Relaxed structures from a DFT study of these cases:
- the reaction [C4H12NSi]* + Mo(PhEt)2 → [C4H12NSi]Mo(PhEt)* + PhEt (Mo(PhEt)2 = bis(ethylbenzene)molybdenum) at a full inhibitor layer of bis(dimethylamino)dimethylsilane (bound by SiMe2(NMe2)2 + H* → SiC4H12N* + C2H7N; 2.1 per nm²), less one molecule per cell, on amorphous SiO2 with 4.1 OH per nm²
- bis(ethylbenzene)molybdenum adsorbed on a full inhibitor layer of bis(dimethylamino)dimethylsilane (bound by SiMe2(NMe2)2 + H* → SiC4H12N* + C2H7N; 2.1 per nm²), less one molecule per cell, on amorphous SiO2 with 4.1 OH per nm²
- the reaction O-H* + Mo(PhEt)2 → O-Mo(PhEt)(PhEt·H)* (Mo(PhEt)2 = bis(ethylbenzene)molybdenum) at a full inhibitor layer of bis(dimethylamino)dimethylsilane (bound by SiMe2(NMe2)2 + H* → SiC4H12N* + C2H7N; 2.1 per nm²), less one molecule per cell, on amorphous SiO2 with 4.1 OH per nm²
- bis(ethylbenzene)molybdenum adsorbed on a full inhibitor layer of bis(dimethylamino)dimethylsilane (bound by SiMe2(NMe2)2 + H* → SiC4H12N* + C2H7N; 2.1 per nm²) on amorphous SiO2 with 4.1 OH per nm²
- the reaction [C4H12NSi]* + Mo(PhEt)2 → [C4H12NSi]Mo(PhEt)* + PhEt (Mo(PhEt)2 = bis(ethylbenzene)molybdenum) at a full inhibitor layer of bis(dimethylamino)dimethylsilane (bound by SiMe2(NMe2)2 + H* → SiC4H12N* + C2H7N; 2.1 per nm²) on amorphous SiO2 with 4.1 OH per nm²
- the reaction O-H* + Mo(PhEt)2 → O-Mo(PhEt)(PhEt·H)* (Mo(PhEt)2 = bis(ethylbenzene)molybdenum) at a full inhibitor layer of bis(dimethylamino)dimethylsilane (bound by SiMe2(NMe2)2 + H* → SiC4H12N* + C2H7N; 2.1 per nm²) on amorphous SiO2 with 4.1 OH per nm²

They can include metastable forms and reference structures, such as a clean host or a free molecule. Learned potentials proposed many of the starting structures, and made any amorphous part.

A slab (C28H65MoN3O60Si32), relaxed in r2SCAN+rVV10 with the first 34 atoms held:
189
Lattice="12.0481 0 0 -0.1842 12.0409 0 0 0 30" pbc="T T F"
H 6.495 8.504 6
H 1.397 2.37 6.221
H 5.891 4.253 6.189
H 11.44 11.547 6.236
O 0.269 11.591 6.618
O 0.771 2.226 6.933
O 8.161 3.645 7.092
H 10.633 4.226 7.212
Si 6.606 3.958 7.436
Si 6.571 8.685 7.449
Si 0.771 0.764 7.654
O 7.192 10.182 7.744
H 2.94 4.14 7.884
Si 9.444 3.98 8.027
O 5.941 2.668 8.148
O 7.549 7.546 8.092
O 5.076 8.57 8.086
O 2.237 0.405 8.21
O 6.488 5.182 8.481
O 9.145 0.083 8.704
O 11.695 0.874 8.784
O 9.067 5.368 8.81
O 3.884 10.753 8.875
O 9.703 2.679 8.951
Si 7.654 6.183 8.968
Si 7.948 10.878 9.001
Si 3.326 0.06 9.346
Si 10.2 1.178 9.301
Si 4.285 9.267 9.312
O 8.806 9.659 9.647
O 2.968 8.441 9.835
O 6.863 11.426 10.101
O 5.329 9.28 10.562
O 2.308 11.819 10.685
Si 3.004 4.286 9.335
O 2.983 5.881 9.48
O 4.476 1.162 9.663
Si 5.373 2.514 9.68
O 4.378 3.741 9.992
O 1.788 3.572 10.148
O 7.326 6.455 10.523
Si 2.837 7.023 10.582
O 6.532 2.623 10.84
O 10.313 1.081 10.912
Si 9.21 9.476 11.207
O 1.389 6.805 11.291
O 10.694 10.023 11.442
O 11.729 3.215 11.602
O 4.135 7.02 11.574
Si 1.301 3.299 11.673
O 9.028 7.968 11.734
Si 7.092 11.468 11.7
O 9.041 3.124 11.926
Si 4.964 8.396 11.903
Si 10.464 2.29 11.988
Si 7.673 7.097 11.959
Si 2.012 0.293 12.137
O 7.902 0.841 12.109
Si 7.557 2.414 12.098
O 8.184 10.355 12.098
O 1.991 1.926 12.228
O 0.312 11.849 12.349
O 6.42 8 12.479
O 1.698 4.58 12.618
Si 1.146 6.115 12.749
O 5.824 11.226 12.664
O 3.935 9.258 12.794
Si 11.41 10.624 12.759
O 7.953 5.988 13.074
O 0.251 9.385 13.293
O 2.745 11.617 13.264
O 11.699 6.081 13.389
O 10.754 1.769 13.488
O 7.064 2.792 13.593
H 9.183 3.879 13.688
O 1.911 7.173 13.729
O 10.292 11.229 13.786
Si 3.36 10.26 13.923
H 4.636 6.801 14.29
Si 1.124 8.493 14.326
H 7.929 10.221 14.279
Si 5.941 11.254 14.31
Si 10.224 0.642 14.533
O 9.236 4.289 14.562
Si 8.521 5.745 14.577
O 6.169 0.722 14.802
H 5.64 8.199 14.76
O 2.291 9.469 14.848
O 7.15 10.315 14.839
O 8.704 1.032 14.871
Si 11.286 6.493 14.942
O 9.705 6.812 14.947
O 4.566 10.659 14.907
Si 7.294 1.886 14.99
H 2.376 4.18 15.072
C 5.009 7.392 15.129
H 1.103 3.019 15.426
O 0.049 7.863 15.354
H 10.281 9.453 15.538
H 4.15 7.849 15.623
H 1.542 0.705 15.706
O 7.384 5.907 15.679
O 11.062 0.572 15.917
C 1.843 3.681 15.885
H 4.931 4.21 16.009
O 11.699 5.376 16.015
H 2.702 11.696 16.185
Si 5.961 6.384 16.346
O 7.057 2.634 16.353
H 2.566 3.067 16.422
C 1.934 0.082 16.509
H 4.764 1.071 16.487
H 2.484 6.858 16.531
C 10.121 9.889 16.517
H 9.077 10.21 16.582
H 9.03 3.772 16.684
N 0.823 11.061 16.839
Si 0.962 4.931 16.938
C 4.995 4.903 16.851
H 8.281 7.845 17.033
Si 11.181 11.342 16.951
H 3.985 5.156 17.167
H 6.312 11.441 17.207
H 10.258 9.097 17.258
H 7.22 9.233 17.281
H 2.161 0.726 17.373
C 1.875 6.498 17.361
H 2.282 9.65 17.38
C 5.027 1.002 17.533
H 9.616 1.569 17.613
H 1.168 7.289 17.605
H 0.485 2.248 17.732
C 9.276 3.74 17.746
H 5.494 4.371 17.66
N 6.371 7.339 17.734
C 7.498 8.246 17.676
H 10.307 4.121 17.809
C 1.396 10.137 17.801
C 6.072 0.106 17.907
H 3.792 2.684 18.064
H 8.168 5.62 18.131
H 4.884 8.828 18.092
H 0.677 9.355 18.056
C 9.134 2.327 18.215
H 2.524 6.345 18.224
C 4.521 1.965 18.409
Mo 6.849 2.108 18.421
N 0.54 4.225 18.44
C 8.351 4.617 18.5
C 5.283 7.891 18.517
H 4.46 7.179 18.593
C 0.412 2.803 18.667
H 7.924 8.394 18.68
H 1.699 10.64 18.734
C 10.705 11.656 18.727
H 9.62 11.652 18.837
H 11.488 2.574 19.111
H 11.289 0.518 19.182
C 6.464 0.079 19.277
H 11.084 10.801 19.296
H 1.189 2.428 19.353
H 0.249 6.071 19.407
C 8.8 2.014 19.54
H 5.622 8.117 19.537
H 2.88 4.003 19.589
C 0.123 5.003 19.589
H 7.009 11.395 19.618
C 7.77 4.261 19.676
H 4.46 4.773 19.695
C 4.987 2.018 19.755
H 11.114 4.824 19.833
H 6.531 5.981 19.826
H 9.053 1.073 20.01
C 5.859 0.971 20.181
C 7.965 2.934 20.219
C 3.726 4.192 20.253
H 0.715 4.742 20.477
C 7.034 5.282 20.497
C 4.335 2.901 20.783
H 8.746 6.58 20.789
H 3.362 4.806 21.078
H 6.276 4.799 21.115
H 6.22 0.996 21.204
H 7.655 2.747 21.239
H 3.55 2.309 21.275
C 8.008 6.049 21.395
H 5.067 3.12 21.567
H 7.481 6.78 22.012
H 8.55 5.372 22.06

A slab (C12H45N3O60Si32), relaxed in r2SCAN+rVV10 with the first 34 atoms held:
152
Lattice="12.0481 0 0 -0.1842 12.0409 0 0 0 27.5" pbc="T T F"
H 6.495 8.504 6
H 1.397 2.37 6.221
H 5.891 4.253 6.189
H 11.44 11.547 6.235
O 0.269 11.591 6.618
O 0.771 2.226 6.933
O 8.161 3.645 7.092
H 10.633 4.226 7.212
Si 6.606 3.958 7.436
Si 6.571 8.685 7.449
Si 0.771 0.764 7.654
O 7.192 10.182 7.743
H 2.94 4.14 7.884
Si 9.444 3.98 8.027
O 5.941 2.668 8.148
O 7.549 7.546 8.092
O 5.076 8.57 8.086
O 2.237 0.405 8.21
O 6.488 5.182 8.481
O 9.145 0.083 8.704
O 11.695 0.874 8.784
O 9.067 5.368 8.81
O 3.884 10.753 8.875
O 9.703 2.679 8.951
Si 7.654 6.183 8.968
Si 7.948 10.878 9
Si 3.326 0.06 9.347
Si 10.2 1.178 9.301
Si 4.285 9.267 9.312
O 8.806 9.659 9.647
O 2.968 8.441 9.835
O 6.863 11.426 10.101
O 5.329 9.28 10.562
O 2.308 11.819 10.685
Si 3.019 4.3 9.336
O 3.023 5.895 9.473
O 4.476 1.162 9.663
Si 5.369 2.513 9.667
O 4.388 3.744 9.993
O 1.81 3.613 10.171
O 7.315 6.46 10.522
Si 2.851 7.026 10.584
O 6.56 2.63 10.784
O 10.336 1.069 10.901
Si 9.192 9.475 11.215
O 1.411 6.802 11.291
O 10.677 10.014 11.453
O 11.741 3.23 11.557
O 4.134 7.039 11.591
Si 1.307 3.32 11.687
O 9.011 7.967 11.742
Si 7.093 11.486 11.705
Si 10.493 2.294 11.946
O 9.077 3.143 11.868
Si 4.971 8.406 11.921
O 7.97 0.852 12.026
Si 7.605 2.415 12.005
Si 7.667 7.085 11.965
Si 2.003 0.301 12.133
O 8.153 10.344 12.105
O 1.991 1.936 12.225
O 0.298 11.864 12.312
O 6.408 7.969 12.518
O 1.648 4.592 12.664
Si 11.434 10.616 12.747
O 5.845 11.36 12.723
Si 1.124 6.142 12.752
O 3.993 9.268 12.867
O 7.96 5.953 13.057
O 0.331 9.404 13.237
O 11.636 6.21 13.285
O 2.719 11.61 13.265
O 10.779 1.772 13.437
O 7.071 2.762 13.492
H 9.329 3.869 13.613
H 4.918 5.523 13.671
O 1.888 7.174 13.765
O 10.342 11.198 13.813
Si 3.358 10.284 13.961
Si 1.12 8.515 14.338
H 7.909 10.271 14.307
Si 5.934 11.329 14.382
Si 10.281 0.641 14.486
H 4.92 3.979 14.517
O 9.297 4.226 14.51
Si 8.536 5.661 14.548
C 4.714 5.044 14.632
O 8.728 0.98 14.76
H 3.646 5.168 14.831
Si 7.377 1.885 14.863
Si 11.263 6.545 14.865
O 2.291 9.479 14.886
O 7.13 10.36 14.867
O 4.541 10.745 14.939
O 6.196 0.786 14.96
O 9.661 6.768 14.966
H 5.865 8.151 15.146
O -0.033 7.94 15.321
O 7.361 5.607 15.636
O 11.836 5.367 15.767
O 11.109 0.692 15.855
Si 5.724 5.836 15.971
C 5.473 7.667 16.042
H 1.828 3.319 16.15
H 7.517 3.717 16.14
H 4.408 7.904 16.118
H 1.741 0.65 16.202
O 7.298 2.777 16.19
H 10.084 9.594 16.286
H 0.304 2.557 16.575
H 4.228 3.513 16.732
H 2.626 11.358 16.662
H 8.824 10.722 16.805
C 1.069 3.245 16.934
H 5.977 8.134 16.891
C 9.815 10.33 17.047
C 1.745 11.931 16.96
H 2.506 6.091 17.137
N 0.6 11.042 17.086
H 10.114 3.399 17.242
Si 11.058 11.706 17.159
Si 0.357 4.917 17.258
N 5.391 5.096 17.473
H 1.776 9.376 17.548
H 9.121 4.814 17.625
C 4.68 3.849 17.664
H 1.539 2.812 17.818
C 1.655 6.12 17.824
H 2.178 0.403 17.903
H 1.287 7.146 17.852
C 0.902 9.907 17.94
H 5.348 3.054 18.015
C 9.903 4.143 18.013
H 0.065 9.207 17.958
H 9.725 9.807 18.003
H 3.877 3.974 18.403
N 11.103 4.879 18.372
H 6.582 6.486 18.509
C 10.916 0.699 18.671
H 9.882 1.052 18.68
H 11.565 1.574 18.727
C 6.025 5.564 18.689
H 2.037 5.866 18.816
H 9.488 3.62 18.882
H 10.111 6.662 18.962
H 1.135 10.199 18.977
H 6.731 4.82 19.085
C 10.834 5.922 19.34
H 5.282 5.767 19.471
H 11.07 0.106 19.577
H 11.75 6.449 19.609
H 10.413 5.494 20.257

A slab (C20H55MoN3O60Si32), relaxed in r2SCAN+rVV10 with the first 34 atoms held:
171
Lattice="12.0481 0 0 -0.1842 12.0409 0 0 0 30" pbc="T T F"
H 6.495 8.504 6
H 1.397 2.37 6.221
H 5.891 4.253 6.189
H 11.44 11.547 6.235
O 0.269 11.591 6.618
O 0.771 2.226 6.933
O 8.161 3.645 7.092
H 10.633 4.226 7.212
Si 6.606 3.958 7.436
Si 6.571 8.685 7.449
Si 0.771 0.764 7.654
O 7.192 10.182 7.744
H 2.94 4.14 7.884
Si 9.444 3.98 8.027
O 5.941 2.668 8.148
O 7.549 7.546 8.092
O 5.076 8.57 8.086
O 2.237 0.405 8.21
O 6.488 5.182 8.481
O 9.145 0.083 8.704
O 11.695 0.874 8.784
O 9.067 5.368 8.81
O 3.884 10.753 8.875
O 9.703 2.679 8.951
Si 7.654 6.183 8.968
Si 7.948 10.878 9.001
Si 3.326 0.06 9.346
Si 10.2 1.178 9.301
Si 4.285 9.267 9.312
O 8.806 9.659 9.647
O 2.968 8.441 9.835
O 6.863 11.426 10.101
O 5.329 9.28 10.562
O 2.308 11.819 10.685
Si 3.019 4.303 9.335
O 3.029 5.898 9.472
O 4.476 1.162 9.662
Si 5.368 2.514 9.666
O 4.386 3.743 9.992
O 1.806 3.622 10.169
O 7.317 6.456 10.525
Si 2.852 7.026 10.584
O 6.558 2.635 10.78
O 10.34 1.083 10.901
Si 9.189 9.473 11.216
O 1.41 6.8 11.287
O 10.673 10.015 11.452
O 11.736 3.249 11.554
O 4.13 7.039 11.598
Si 1.303 3.328 11.684
O 9.005 7.966 11.746
Si 7.096 11.49 11.704
Si 10.487 2.314 11.942
O 9.069 3.158 11.875
Si 4.968 8.408 11.921
O 7.982 0.854 12.001
Si 7.605 2.415 11.998
Si 7.66 7.083 11.971
Si 2.001 0.307 12.129
O 8.151 10.344 12.108
O 1.985 1.942 12.219
O 0.297 11.868 12.3
O 6.404 7.972 12.521
O 1.649 4.594 12.667
Si 1.121 6.143 12.748
Si 11.443 10.615 12.738
O 5.851 11.375 12.727
O 3.984 9.281 12.852
O 7.947 5.955 13.072
O 0.344 9.401 13.213
O 11.632 6.211 13.277
O 2.714 11.621 13.267
O 10.775 1.792 13.433
O 7.059 2.731 13.487
H 9.305 3.869 13.746
O 1.888 7.171 13.764
O 10.365 11.199 13.815
H 5.09 5.006 13.918
Si 3.35 10.289 13.954
Si 1.121 8.519 14.329
H 7.884 10.228 14.272
Si 5.931 11.316 14.385
Si 10.29 0.645 14.472
O 9.2 4.253 14.625
Si 8.491 5.723 14.587
O 8.723 0.946 14.717
Si 7.376 1.846 14.846
C 4.748 4.794 14.936
Si 11.257 6.56 14.856
O 9.66 6.801 14.945
O 2.289 9.481 14.879
O 7.125 10.337 14.854
O 4.535 10.738 14.935
O 6.189 0.765 14.988
H 3.677 5.006 14.96
H 4.535 7.606 15.03
H 4.888 3.727 15.116
O -0.039 7.953 15.305
H 1.986 3.329 15.723
O 7.337 5.777 15.686
H 6.019 8.31 15.703
O 11.104 0.744 15.844
O 11.811 5.38 15.77
C 5.196 7.624 15.905
H 7.917 3.526 16.126
Si 5.721 5.855 16.119
H 1.776 0.599 16.194
O 7.34 2.755 16.171
H 10.012 9.655 16.348
H 0.511 2.618 16.366
H 2.678 6.263 16.402
C 1.346 3.279 16.609
H 4.573 8.209 16.675
H 2.6 11.267 16.673
H 8.784 10.853 16.772
N 0.552 11.016 17.03
C 1.73 11.867 16.95
Si 0.711 4.953 17.066
C 9.749 10.435 17.067
Si 11.049 11.757 17.151
C 2.043 6.235 17.29
H 5.57 10.401 17.334
H 1.916 2.822 17.419
H 3.892 4.124 17.421
H 1.586 7.216 17.42
H 10.481 3.514 17.536
H 1.658 9.314 17.537
H 5.32 3.101 17.672
H 7.051 9.533 17.691
N 5.682 5.199 17.758
H 2.152 0.319 17.907
H -0.073 9.202 17.895
C 0.788 9.873 17.897
C 4.819 4.025 17.982
H 9.707 5.05 17.96
H 9.601 9.963 18.041
H 7.449 4.099 18.175
H 2.639 6.01 18.21
C 6.197 10.037 18.154
C 10.451 4.307 18.287
H 7.592 5.871 18.332
Mo 4.519 7.15 18.325
H 7.198 11.96 18.362
N 11.764 4.905 18.461
C 6.94 5.016 18.491
H 3.505 10.023 18.563
C 11.027 0.776 18.663
H 10.023 1.206 18.711
H 11.744 1.6 18.686
H 1.002 10.166 18.938
H 4.572 3.962 19.046
C 5.408 9.047 18.96
C 6.68 11.226 18.986
C 3.992 9.205 19.079
H 10.096 3.867 19.226
H 11.093 6.781 19.219
C 11.764 5.944 19.473
H 5.838 11.728 19.467
H 11.173 0.181 19.568
H 6.732 4.934 19.558
H 0.72 6.345 19.615
H 7.138 7.891 19.613
C 6.059 7.983 19.657
C 3.227 8.237 19.77
H 2.146 8.31 19.777
H 7.366 10.903 19.772
H 11.43 5.536 20.432
C 5.277 7.045 20.396
C 3.864 7.153 20.451
H 5.758 6.208 20.888
H 3.28 6.421 20.996

A slab (C24H54MoN2O60Si31), relaxed in r2SCAN+rVV10 with the first 34 atoms held:
172
Lattice="12.0481 0 0 -0.1842 12.0409 0 0 0 30" pbc="T T F"
H 6.495 8.504 6
H 1.397 2.37 6.221
H 5.891 4.253 6.189
H 11.44 11.547 6.236
O 0.269 11.591 6.618
O 0.771 2.226 6.933
O 8.161 3.645 7.092
H 10.633 4.226 7.212
Si 6.606 3.958 7.436
Si 6.571 8.685 7.449
Si 0.771 0.764 7.654
O 7.192 10.182 7.744
H 2.94 4.14 7.884
Si 9.444 3.98 8.027
O 5.941 2.668 8.148
O 7.549 7.546 8.092
O 5.076 8.57 8.086
O 2.237 0.405 8.21
O 6.488 5.182 8.481
O 9.145 0.083 8.704
O 11.695 0.874 8.784
O 9.067 5.368 8.81
O 3.884 10.753 8.875
O 9.703 2.679 8.951
Si 7.654 6.183 8.968
Si 7.948 10.878 9.001
Si 3.326 0.06 9.346
Si 10.2 1.178 9.301
Si 4.285 9.267 9.312
O 8.806 9.659 9.647
O 2.968 8.441 9.835
O 6.863 11.426 10.101
O 5.329 9.28 10.562
O 2.308 11.819 10.685
Si 3.018 4.296 9.332
O 3.005 5.89 9.477
O 4.472 1.164 9.661
Si 5.365 2.514 9.662
O 4.389 3.748 9.99
O 1.811 3.582 10.147
O 7.311 6.46 10.519
Si 2.848 7.026 10.583
O 6.557 2.624 10.771
O 10.343 1.075 10.898
Si 9.189 9.484 11.224
O 1.406 6.805 11.296
O 11.742 3.256 11.542
O 10.657 10.038 11.528
O 4.133 7.035 11.588
Si 1.312 3.309 11.667
O 9.011 7.968 11.731
Si 7.091 11.488 11.708
O 9.065 3.158 11.831
Si 10.487 2.319 11.921
Si 4.969 8.403 11.92
O 7.967 0.855 12.031
Si 7.6 2.418 11.992
Si 7.663 7.093 11.959
Si 2.004 0.283 12.141
O 8.145 10.345 12.11
O 1.97 1.92 12.22
O 0.316 11.819 12.363
O 6.41 7.978 12.511
O 1.707 4.58 12.628
O 5.848 11.353 12.731
Si 1.173 6.123 12.756
Si 11.408 10.62 12.838
O 3.984 9.261 12.864
O 7.956 5.964 13.053
O 2.743 11.61 13.269
O 10.759 1.809 13.408
O 11.715 6.118 13.365
O 0.24 9.363 13.353
O 7.059 2.779 13.47
H 9.321 3.878 13.538
O 1.938 7.178 13.746
O 10.364 11.259 13.925
Si 3.366 10.277 13.965
O 9.33 4.229 14.44
Si 1.137 8.476 14.372
Si 5.941 11.327 14.389
Si 10.302 0.735 14.539
Si 8.588 5.669 14.514
H 7.981 10.387 14.47
O 8.732 1.052 14.802
H 4.926 6.593 14.83
O 6.199 0.789 14.947
Si 7.353 1.919 14.853
Si 11.291 6.482 14.922
O 9.704 6.793 14.91
O 2.282 9.49 14.893
O 7.122 10.35 14.904
O 4.556 10.722 14.946
H 1.217 2.762 15.067
H 5.64 8.168 15.192
H 2.375 4.073 15.322
O 0.08 7.81 15.409
C 5.218 7.266 15.641
O 7.465 5.586 15.653
C 1.709 3.371 15.83
O 11.189 0.873 15.858
O 11.627 5.276 15.907
H 7.31 3.812 16.033
O 7.198 2.853 16.145
H 4.313 7.553 16.178
H 11.21 1.754 16.351
H 2.328 2.706 16.437
H 2.668 11.657 16.584
H 4.016 5.153 16.691
Si 6.505 6.468 16.72
Si 0.442 4.253 16.849
H 7.973 8.419 16.925
H 4.86 3.627 17.012
H 9.598 4.141 17.025
H 4.45 1.413 17.235
H 0.098 10.939 17.298
C 4.602 4.608 17.432
N 11.351 3.062 17.453
H 1.31 9.695 17.512
H 6.088 10.448 17.499
C 2.834 0.01 17.593
C 7.67 7.611 17.597
C 10.007 3.514 17.814
N 5.779 5.369 17.808
H 9.345 2.651 17.929
H 1.852 6.01 17.87
H 8.578 7.083 17.901
H 4.317 8.732 17.893
C 3.731 1.045 17.959
C 0.746 10.465 18.048
C 1.152 5.257 18.243
H 0.898 1.94 18.266
H 3.964 4.443 18.308
C 11.925 2.229 18.516
H 7.215 8.063 18.48
C 5.674 10.316 18.492
C 1.723 11.51 18.529
H 11.343 1.309 18.626
H 6.853 3.727 18.616
H 11.319 9.028 18.685
C 4.676 9.333 18.721
H 10.002 4.076 18.759
H 0.358 5.783 18.779
C 6.525 4.74 18.884
H 1.69 4.634 18.96
H 7.404 5.333 19.14
C -0.116 9.819 19.121
C 3.72 1.551 19.283
H 2.449 7.979 19.361
Mo 3.863 11.345 19.372
H 6.876 11.882 19.395
H 11.938 2.747 19.485
H 4.422 2.323 19.576
H 11.255 10.542 19.582
C 6.124 11.12 19.567
H 4.402 6.442 19.667
H 5.902 4.665 19.785
H 0.494 9.377 19.911
C 1.732 12.019 19.853
C 4.102 9.154 20.005
C 2.817 1.009 20.233
C 3.095 8.067 20.241
C 3.776 6.725 20.516
H 1.053 11.612 20.592
H 3.04 5.936 20.684
C 5.552 10.962 20.852
H 2.452 8.346 21.081
C 4.545 9.987 21.067
H 2.812 1.382 21.251
H 4.415 6.791 21.399
H 5.868 11.603 21.668
H 4.1 9.875 22.05

A slab (C24H54MoN2O60Si31), relaxed in r2SCAN+rVV10 with the first 34 atoms held:
172
Lattice="12.0481 0 0 -0.1842 12.0409 0 0 0 30" pbc="T T F"
H 6.495 8.504 6
H 1.397 2.37 6.221
H 5.891 4.253 6.189
H 11.44 11.547 6.236
O 0.269 11.591 6.618
O 0.771 2.226 6.933
O 8.161 3.645 7.092
H 10.633 4.226 7.212
Si 6.606 3.958 7.436
Si 6.571 8.685 7.449
Si 0.771 0.764 7.654
O 7.192 10.182 7.744
H 2.94 4.14 7.884
Si 9.444 3.98 8.027
O 5.941 2.668 8.148
O 7.549 7.546 8.092
O 5.076 8.57 8.086
O 2.237 0.405 8.21
O 6.488 5.182 8.481
O 9.145 0.083 8.704
O 11.695 0.874 8.784
O 9.067 5.368 8.81
O 3.884 10.753 8.875
O 9.703 2.679 8.951
Si 7.654 6.183 8.968
Si 7.948 10.878 9.001
Si 3.326 0.06 9.346
Si 10.2 1.178 9.301
Si 4.285 9.267 9.312
O 8.806 9.659 9.647
O 2.968 8.441 9.835
O 6.863 11.426 10.101
O 5.329 9.28 10.562
O 2.308 11.819 10.685
Si 3.02 4.297 9.331
O 3.01 5.891 9.474
O 4.472 1.164 9.661
Si 5.365 2.513 9.662
O 4.391 3.748 9.99
O 1.814 3.583 10.146
O 7.316 6.456 10.522
Si 2.849 7.025 10.582
O 6.556 2.622 10.771
O 10.344 1.077 10.898
Si 9.187 9.485 11.225
O 1.405 6.8 11.291
O 11.742 3.262 11.532
O 10.654 10.041 11.534
O 4.132 7.036 11.588
Si 1.312 3.31 11.664
O 9.013 7.969 11.731
Si 7.09 11.49 11.708
O 9.063 3.164 11.821
Si 10.486 2.327 11.913
Si 4.971 8.402 11.92
O 7.97 0.856 12.03
Si 7.602 2.42 11.99
Si 7.667 7.092 11.961
Si 2.003 0.283 12.14
O 8.142 10.345 12.11
O 1.966 1.92 12.218
O 0.316 11.817 12.365
O 6.411 7.975 12.51
O 1.708 4.578 12.629
O 5.847 11.36 12.733
Si 1.176 6.121 12.753
Si 11.404 10.623 12.845
O 3.992 9.262 12.868
O 7.963 5.971 13.064
O 2.744 11.61 13.266
O 10.756 1.82 13.399
O 11.721 6.114 13.369
O 0.229 9.363 13.365
O 7.066 2.784 13.469
H 9.326 3.878 13.538
O 1.941 7.182 13.737
O 10.364 11.27 13.929
Si 3.37 10.28 13.964
O 9.338 4.226 14.44
Si 1.139 8.474 14.371
Si 5.941 11.337 14.391
Si 10.306 0.752 14.536
Si 8.599 5.667 14.522
H 7.992 10.421 14.497
O 8.736 1.06 14.807
O 6.201 0.799 14.948
Si 7.357 1.927 14.855
Si 11.306 6.471 14.93
O 9.719 6.785 14.923
O 2.285 9.49 14.889
O 7.122 10.36 14.906
O 4.555 10.732 14.947
H 4.896 6.653 14.975
H 1.322 2.779 15.126
H 5.825 8.141 15.16
H 2.431 4.134 15.366
O 0.095 7.8 15.415
O 7.481 5.583 15.667
C 5.317 7.344 15.71
O 11.206 0.902 15.842
C 1.787 3.419 15.882
O 11.648 5.261 15.909
H 7.317 3.821 16.035
O 7.204 2.861 16.146
H 11.245 1.779 16.343
H 4.494 7.8 16.259
H 2.423 2.787 16.505
H 2.457 11.157 16.712
H 4.065 5.207 16.772
Si 6.577 6.484 16.769
Si 0.48 4.273 16.875
H 4.127 1.095 17.047
H 8.109 8.388 16.975
H 4.86 3.662 17.129
H 9.648 4.122 17.063
H 11.549 10.869 17.095
H 5.921 10.127 17.363
N 11.414 3.053 17.465
C 4.64 4.664 17.522
C 7.801 7.575 17.637
C 2.487 11.652 17.674
C 10.067 3.485 17.84
H 1.333 9.256 17.804
H 10.915 9.37 17.795
C 3.508 0.74 17.864
H 9.414 2.613 17.941
N 5.845 5.395 17.865
H 1.806 6.097 17.893
H 8.701 7.014 17.902
C 11.492 10.273 18.008
H 0.949 1.87 18.223
H 4.277 8.425 18.189
C 1.14 5.316 18.268
H 4.005 4.546 18.408
C 5.632 10.112 18.407
C 11.995 2.193 18.507
H 7.385 8.019 18.542
C 0.839 9.918 18.523
H 11.385 1.294 18.625
H 6.931 3.727 18.603
H 10.94 10.859 18.747
C 1.713 11.121 18.744
H 10.058 4.029 18.795
H 0.318 5.811 18.793
C 6.61 4.732 18.909
C 4.707 9.145 18.876
H 1.698 4.724 18.997
H 6.876 11.803 18.96
C 3.576 1.362 19.137
H 7.494 5.315 19.167
H 4.235 2.208 19.294
C 6.178 11.054 19.314
Mo 3.9 11.198 19.385
H 0.005 2.702 19.478
H 0.758 9.36 19.461
H 6.003 4.628 19.817
H 4.57 6.399 19.973
H 2.574 7.9 19.951
C 1.781 11.764 20.008
C 2.802 0.851 20.21
C 4.299 9.112 20.234
C 3.36 8.036 20.699
C 5.782 11.033 20.674
H 1.208 11.363 20.839
C 4.09 6.707 20.905
C 4.845 10.07 21.129
H 2.857 1.317 21.188
H 3.399 5.92 21.216
H 6.183 11.765 21.365
H 2.87 8.353 21.624
H 4.867 6.8 21.666
H 4.536 10.065 22.169
